Relaxed surfaces of MgPdBr6 (P-31c)

Miller indices refer to the conventional cell with roughly a = 6.5 Å, c = 12.4 Å. A slab's termination, or an adsorbate's site, needn't be the most stable one. Unless it was free, the lattice is the bulk crystal's, which may come from another functional.

A (0001) slab (12 Br, 2 Mg and 2 Pd atoms), relaxed in r2SCAN:
16
Lattice="6.5447 0 0 -3.2724 5.6679 0 0 0 23.4479" pbc="T T F"
Br 2.21 0.168 7.163
Br 5.295 1.83 7.163
Br 2.313 3.671 7.163
Mg 0 0 8.618
Pd 3.272 1.889 8.621
Br 4.337 0.173 10.084
Br 1.254 1.826 10.084
Br 4.227 3.669 10.084
Br -0.954 1.999 13.364
Br 2.019 3.842 13.364
Br -1.064 5.495 13.364
Mg 0 0 14.83
Pd 0 3.779 14.827
Br 0.96 1.997 16.285
Br -2.022 3.838 16.285
Br 1.063 5.5 16.285
